Relaxed point defects in MnFe7 (I4/mmm)

Each is one defect in a periodic cell, named by the atoms that it adds and removes. Nearby atoms may have rearranged, and its site needn't be the most stable one. Unless it was free, the lattice is the bulk crystal's, which may come from another functional.

One interstitial B atom (BFe63Mn9, net moment 199.1 μB), relaxed in r2SCAN with the lattice free:
73
Lattice="-6.1138 -6.1109 5.9028 -6.1138 6.1109 5.9028 -6.1138 6.1109 -5.9028" pbc="T T T"
Fe -8.189 4.071 -2.863
Fe -8.152 8.146 -2.929
Fe -10.201 8.15 -1.567
Fe -8.169 2.018 -1.502
Fe -4.055 2.018 -1.502
Fe -10.218 4.071 -1.533
Fe -6.112 4.071 -1.454
Fe -8.169 6.124 -1.502
Fe -10.208 2.017 -0.004
Fe -6.112 2.006 -0.004
Fe -2.017 2.017 -0.004
Mn -8.203 4.071 -0.004
Fe -10.208 6.126 -0.004
Mn -8.182 8.169 -0.004
Fe -6.112 4.071 1.446
Fe -6.112 -0.03 1.5
Fe -12.226 2.024 1.533
Fe -8.169 2.018 1.495
Fe -4.055 2.018 1.495
Fe -10.218 4.071 1.526
Fe -12.226 6.118 1.533
Fe -8.169 6.124 1.495
Fe -10.201 -0.008 1.56
Fe -2.023 -0.008 1.56
Fe -10.201 8.15 1.56
Fe -12.226 10.182 1.857
Fe -8.152 -0.004 2.922
Fe -4.072 -0.004 2.922
Fe -6.112 1.995 2.88
Fe -12.226 4.071 2.931
Fe -8.189 4.071 2.856
Fe -8.152 8.146 2.922
Fe -10.149 -2.04 3.039
Fe -6.112 -2.04 2.965
Fe -12.226 0.036 3.015
Fe -10.186 2.035 2.973
Fe -14.266 6.107 2.973
Fe -10.186 6.107 2.973
Fe -12.226 8.106 3.015
Fe -6.112 4.071 4.039
Fe -8.137 2.039 4.336
Fe -16.315 6.103 4.336
Fe -8.137 6.103 4.336
Fe -6.112 -4.087 4.363
Fe -8.12 -2.04 4.37
Fe -10.169 0.013 4.4
Fe -6.112 0.007 4.363
Fe -12.226 2.061 4.396
Fe -14.272 4.071 4.362
Fe -10.18 4.071 4.362
Fe -12.226 6.081 4.396
Mn -6.112 -6.095 5.899
Mn -10.135 -2.04 5.899
Mn -6.112 -2.04 5.899
Fe -12.226 0.026 5.899
Fe -8.131 0.015 5.899
Mn -6.112 2.015 5.899
Mn -10.156 2.058 5.899
Fe -16.299 4.071 5.899
Fe -12.226 4.071 5.899
Fe -8.153 4.071 5.899
B -6.112 4.071 5.899
Mn -14.296 6.084 5.899
Mn -10.156 6.084 5.899
Fe -8.12 -2.04 7.429
Fe -10.169 0.013 7.398
Fe -12.226 2.061 7.403
Fe -14.272 4.071 7.436
Fe -10.18 4.071 7.436
Fe -8.137 2.039 7.463
Fe -10.149 -2.04 8.759
Fe -12.226 0.036 8.783
Fe -10.186 2.035 8.825
